Relaxed structures from a DFT study of SiBrCl3 adsorbed on Si-terminated C54-TiSi2(111)

They can include metastable forms and reference structures, such as a clean host or a free molecule. Learned potentials proposed many of the starting structures, and made any amorphous part.

A slab (BrCl3Si49Ti24), relaxed in rev-vdW-DF2 with the first 30 atoms held:
77
Lattice="11.8869 0 0 -3.2621 11.4608 0 0 0 25" pbc="T T F"
Si 0.07 2.651 6
Si 6.014 2.651 6
Si 2.945 6.471 6
Si 8.889 6.471 6
Si -0.123 10.292 6
Si 5.82 10.292 6
Si 3.042 1.896 6.934
Si 8.986 1.896 6.934
Si -0.026 5.716 6.934
Si 5.917 5.716 6.934
Si 2.849 9.536 6.934
Si 8.792 9.536 6.934
Ti 5.072 0.384 7.256
Ti 11.016 0.384 7.256
Ti 2.004 4.204 7.256
Ti 7.947 4.204 7.256
Ti -1.065 8.024 7.256
Ti 4.879 8.024 7.256
Ti -0.968 3.448 8.19
Ti 4.975 3.448 8.19
Ti 1.907 7.269 8.19
Ti 7.85 7.269 8.19
Ti -1.162 11.089 8.19
Ti 4.782 11.089 8.19
Si 1.062 1.936 8.512
Si 7.005 1.936 8.512
Si 3.937 5.757 8.512
Si 9.88 5.757 8.512
Si 0.868 9.577 8.512
Si 6.812 9.577 8.512
Si 3.997 1.211 9.459
Si 9.941 1.211 9.458
Si 0.928 5.032 9.458
Si 6.872 5.031 9.459
Si -2.141 8.853 9.458
Si 3.804 8.851 9.458
Si 2.92 3.453 9.736
Si 8.864 3.452 9.736
Si -0.149 7.274 9.733
Si 5.795 7.273 9.735
Si 2.727 11.093 9.736
Si 8.67 11.094 9.736
Si -0.05 2.702 10.533
Si 5.894 2.703 10.54
Si 2.826 6.523 10.536
Si 8.769 6.523 10.537
Si -0.243 10.343 10.538
Si 5.701 10.343 10.539
Ti 1.992 1.185 11.131
Ti 7.936 1.184 11.127
Ti -1.077 5.004 11.128
Ti 4.867 5.005 11.13
Ti 1.798 8.825 11.129
Ti 7.742 8.825 11.127
Ti 10.867 0.45 11.899
Ti 4.926 0.451 11.9
Ti 1.857 4.271 11.901
Ti 7.798 4.27 11.899
Ti -1.214 8.091 11.899
Ti 4.733 8.093 11.899
Si 0.742 6.572 12.247
Si 3.809 2.752 12.26
Si 9.747 2.752 12.264
Si 6.681 6.573 12.264
Si -2.332 10.392 12.264
Si 3.613 10.392 12.264
Si 0.195 2.605 12.889
Si 6.144 2.608 12.901
Si 3.073 6.436 12.894
Si 9.017 6.426 12.897
Si 5.948 10.249 12.899
Si 0.003 10.252 12.897
Cl 10.553 4.56 15.855
Cl 1.98 4.338 16.044
Br 0.52 7.49 15.991
Si 0.346 5.396 16.659
Cl 0.225 5.325 18.691

A slab (BrCl3Si49Ti24), relaxed in rev-vdW-DF2 with the first 30 atoms held:
77
Lattice="11.8869 0 0 -3.2621 11.4608 0 0 0 25" pbc="T T F"
Si 0.07 2.651 6
Si 6.014 2.651 6
Si 2.945 6.471 6
Si 8.889 6.471 6
Si -0.123 10.292 6
Si 5.82 10.292 6
Si 3.042 1.896 6.934
Si 8.986 1.896 6.934
Si -0.026 5.716 6.934
Si 5.917 5.716 6.934
Si 2.849 9.536 6.934
Si 8.792 9.536 6.934
Ti 5.072 0.384 7.256
Ti 11.016 0.384 7.256
Ti 2.004 4.204 7.256
Ti 7.947 4.204 7.256
Ti -1.065 8.024 7.256
Ti 4.879 8.024 7.256
Ti -0.968 3.448 8.19
Ti 4.975 3.448 8.19
Ti 1.907 7.269 8.19
Ti 7.85 7.269 8.19
Ti -1.162 11.089 8.19
Ti 4.782 11.089 8.19
Si 1.062 1.936 8.512
Si 7.005 1.936 8.512
Si 3.937 5.757 8.512
Si 9.88 5.757 8.512
Si 0.868 9.577 8.512
Si 6.812 9.577 8.512
Si 3.997 1.211 9.459
Si 9.941 1.211 9.458
Si 0.929 5.031 9.459
Si 6.872 5.031 9.457
Si -2.139 8.851 9.458
Si 3.803 8.852 9.458
Si 2.92 3.452 9.735
Si 8.864 3.452 9.736
Si -0.149 7.273 9.736
Si 5.796 7.272 9.734
Si 2.727 11.094 9.737
Si 8.67 11.092 9.736
Si -0.049 2.702 10.539
Si 5.895 2.703 10.54
Si 2.824 6.523 10.533
Si 8.769 6.523 10.538
Si -0.243 10.342 10.54
Si 5.7 10.344 10.536
Ti 1.992 1.183 11.128
Ti 7.936 1.184 11.128
Ti -1.077 5.004 11.129
Ti 4.865 5.004 11.124
Ti 1.799 8.825 11.13
Ti 7.741 8.825 11.126
Ti 4.924 0.449 11.901
Ti 10.869 0.451 11.899
Ti 1.856 4.269 11.9
Ti 7.8 4.27 11.899
Ti -1.214 8.09 11.9
Ti 4.73 8.092 11.895
Si 3.808 2.752 12.263
Si 9.75 2.751 12.264
Si 0.736 6.572 12.265
Si 6.68 6.573 12.253
Si -2.332 10.391 12.266
Si 3.613 10.394 12.266
Si 0.198 2.608 12.899
Si 6.144 2.605 12.9
Si 3.074 6.423 12.89
Si 9.014 6.428 12.898
Si 0.004 10.247 12.9
Si 5.948 10.252 12.894
Br 5.698 5.402 15.83
Cl 7.476 8.385 15.9
Cl 4.157 8.507 16.066
Si 5.812 7.454 16.631
Cl 5.914 7.401 18.664

A slab (BrCl3Si49Ti24), relaxed in rev-vdW-DF2 with the first 30 atoms held:
77
Lattice="11.8869 0 0 -3.2621 11.4608 0 0 0 25" pbc="T T F"
Si 0.07 2.651 6
Si 6.014 2.651 6
Si 2.945 6.471 6
Si 8.889 6.471 6
Si -0.123 10.292 6
Si 5.82 10.292 6
Si 3.042 1.896 6.934
Si 8.986 1.896 6.934
Si -0.026 5.716 6.934
Si 5.917 5.716 6.934
Si 2.849 9.536 6.934
Si 8.792 9.536 6.934
Ti 5.072 0.384 7.256
Ti 11.016 0.384 7.256
Ti 2.004 4.204 7.256
Ti 7.947 4.204 7.256
Ti -1.065 8.024 7.256
Ti 4.879 8.024 7.256
Ti -0.968 3.448 8.19
Ti 4.975 3.448 8.19
Ti 1.907 7.269 8.19
Ti 7.85 7.269 8.19
Ti -1.162 11.089 8.19
Ti 4.782 11.089 8.19
Si 1.062 1.936 8.512
Si 7.005 1.936 8.512
Si 3.937 5.757 8.512
Si 9.88 5.757 8.512
Si 0.868 9.577 8.512
Si 6.812 9.577 8.512
Si 3.998 1.211 9.458
Si 9.941 1.212 9.458
Si 0.929 5.031 9.459
Si 6.872 5.031 9.458
Si -2.141 8.853 9.457
Si 3.804 8.851 9.459
Si 2.92 3.453 9.736
Si 8.864 3.453 9.735
Si -0.149 7.273 9.735
Si 5.796 7.273 9.737
Si 2.727 11.093 9.735
Si 8.67 11.094 9.735
Si -0.049 2.703 10.54
Si 5.895 2.703 10.539
Si 2.827 6.524 10.541
Si 8.768 6.522 10.533
Si -0.245 10.343 10.533
Si 5.701 10.344 10.539
Ti 1.993 1.184 11.129
Ti 7.936 1.185 11.127
Ti -1.077 5.005 11.13
Ti 4.868 5.004 11.128
Ti 1.798 8.826 11.13
Ti 7.742 8.824 11.126
Ti 4.929 0.453 11.898
Ti 10.867 0.45 11.898
Ti 1.857 4.27 11.902
Ti 7.799 4.271 11.899
Ti -1.211 8.092 11.9
Ti 4.731 8.091 11.901
Si 3.807 2.752 12.264
Si 9.75 2.752 12.263
Si 0.742 6.571 12.257
Si 6.678 6.573 12.268
Si -2.331 10.392 12.257
Si 3.614 10.393 12.263
Si 0.2 2.606 12.9
Si 6.143 2.609 12.899
Si 3.076 6.428 12.902
Si 9.014 6.427 12.889
Si 5.951 10.246 12.899
Si 0.004 10.26 12.888
Br 7.607 8.488 15.912
Cl -0.829 8.097 15.971
Cl -2.089 11.177 16.035
Si -2.358 9.257 16.671
Cl -2.346 9.218 18.707

A slab (BrCl3Si49Ti24), relaxed in rev-vdW-DF2 with the first 30 atoms held:
77
Lattice="11.8869 0 0 -3.2621 11.4608 0 0 0 25" pbc="T T F"
Si 0.07 2.651 6
Si 6.014 2.651 6
Si 2.945 6.471 6
Si 8.889 6.471 6
Si -0.123 10.292 6
Si 5.82 10.292 6
Si 3.042 1.896 6.934
Si 8.986 1.896 6.934
Si -0.026 5.716 6.934
Si 5.917 5.716 6.934
Si 2.849 9.536 6.934
Si 8.792 9.536 6.934
Ti 5.072 0.384 7.256
Ti 11.016 0.384 7.256
Ti 2.004 4.204 7.256
Ti 7.947 4.204 7.256
Ti -1.065 8.024 7.256
Ti 4.879 8.024 7.256
Ti -0.968 3.448 8.19
Ti 4.975 3.448 8.19
Ti 1.907 7.269 8.19
Ti 7.85 7.269 8.19
Ti -1.162 11.089 8.19
Ti 4.782 11.089 8.19
Si 1.062 1.936 8.512
Si 7.005 1.936 8.512
Si 3.937 5.757 8.512
Si 9.88 5.757 8.512
Si 0.868 9.577 8.512
Si 6.812 9.577 8.512
Si 3.998 1.211 9.458
Si 9.94 1.211 9.458
Si 0.93 5.031 9.459
Si 6.872 5.031 9.459
Si -2.14 8.851 9.457
Si 3.804 8.851 9.459
Si 2.92 3.452 9.735
Si 8.864 3.453 9.737
Si -0.149 7.273 9.735
Si 5.795 7.272 9.735
Si 2.727 11.093 9.736
Si 8.671 11.093 9.734
Si -0.051 2.704 10.535
Si 5.895 2.702 10.54
Si 2.826 6.523 10.539
Si 8.769 6.523 10.54
Si -0.243 10.343 10.537
Si 5.699 10.343 10.534
Ti 1.992 1.184 11.124
Ti 7.936 1.184 11.13
Ti -1.076 5.005 11.128
Ti 4.867 5.004 11.128
Ti 1.798 8.825 11.128
Ti 7.741 8.825 11.127
Ti 4.924 0.45 11.9
Ti 10.868 0.452 11.897
Ti 1.857 4.272 11.899
Ti 7.799 4.27 11.902
Ti -1.211 8.091 11.899
Ti 4.731 8.089 11.9
Si 3.804 2.751 12.267
Si 9.751 2.753 12.266
Si 0.738 6.572 12.263
Si 6.683 6.572 12.264
Si -2.329 10.394 12.253
Si 3.612 10.392 12.265
Si 0.199 2.612 12.893
Si 6.141 2.607 12.9
Si 3.073 6.428 12.899
Si 9.018 6.43 12.901
Si 0.005 10.248 12.897
Si 5.949 10.244 12.891
Cl 8.751 9.438 15.832
Br 1.973 0.919 15.909
Cl 10.393 0.872 16.075
Si -3.078 11.313 16.634
Cl -3.021 11.175 18.665

A slab (BrCl3Si49Ti24), relaxed in rev-vdW-DF2 with the first 30 atoms held:
77
Lattice="11.8869 0 0 -3.2621 11.4608 0 0 0 25" pbc="T T F"
Si 0.07 2.651 6
Si 6.014 2.651 6
Si 2.945 6.471 6
Si 8.889 6.471 6
Si -0.123 10.292 6
Si 5.82 10.292 6
Si 3.042 1.896 6.934
Si 8.986 1.896 6.934
Si -0.026 5.716 6.934
Si 5.917 5.716 6.934
Si 2.849 9.536 6.934
Si 8.792 9.536 6.934
Ti 5.072 0.384 7.256
Ti 11.016 0.384 7.256
Ti 2.004 4.204 7.256
Ti 7.947 4.204 7.256
Ti -1.065 8.024 7.256
Ti 4.879 8.024 7.256
Ti -0.968 3.448 8.19
Ti 4.975 3.448 8.19
Ti 1.907 7.269 8.19
Ti 7.85 7.269 8.19
Ti -1.162 11.089 8.19
Ti 4.782 11.089 8.19
Si 1.062 1.936 8.512
Si 7.005 1.936 8.512
Si 3.937 5.757 8.512
Si 9.88 5.757 8.512
Si 0.868 9.577 8.512
Si 6.812 9.577 8.512
Si 3.998 1.211 9.458
Si 9.941 1.212 9.458
Si 0.929 5.031 9.459
Si 6.872 5.031 9.458
Si -2.141 8.853 9.457
Si 3.804 8.851 9.459
Si 2.92 3.453 9.736
Si 8.864 3.453 9.735
Si -0.149 7.273 9.735
Si 5.795 7.273 9.737
Si 2.727 11.093 9.735
Si 8.67 11.094 9.735
Si -0.049 2.703 10.54
Si 5.895 2.703 10.539
Si 2.826 6.524 10.541
Si 8.768 6.522 10.532
Si -0.244 10.343 10.533
Si 5.701 10.344 10.539
Ti 1.993 1.184 11.13
Ti 7.936 1.185 11.127
Ti -1.077 5.005 11.13
Ti 4.867 5.004 11.127
Ti 1.798 8.826 11.13
Ti 7.742 8.824 11.126
Ti 4.928 0.453 11.898
Ti 10.867 0.45 11.899
Ti 1.857 4.27 11.901
Ti 7.799 4.271 11.899
Ti -1.211 8.092 11.901
Ti 4.731 8.091 11.9
Si 3.807 2.752 12.264
Si 9.75 2.752 12.263
Si 0.742 6.571 12.257
Si 6.678 6.573 12.266
Si -2.33 10.392 12.257
Si 3.614 10.393 12.263
Si 0.199 2.606 12.9
Si 6.143 2.609 12.899
Si 3.076 6.428 12.902
Si 9.014 6.426 12.887
Si 5.951 10.246 12.899
Si 0.004 10.259 12.889
Br 7.547 8.428 15.902
Cl -0.886 8.06 15.975
Cl -2.169 11.131 16.034
Si -2.426 9.209 16.67
Cl -2.425 9.167 18.706
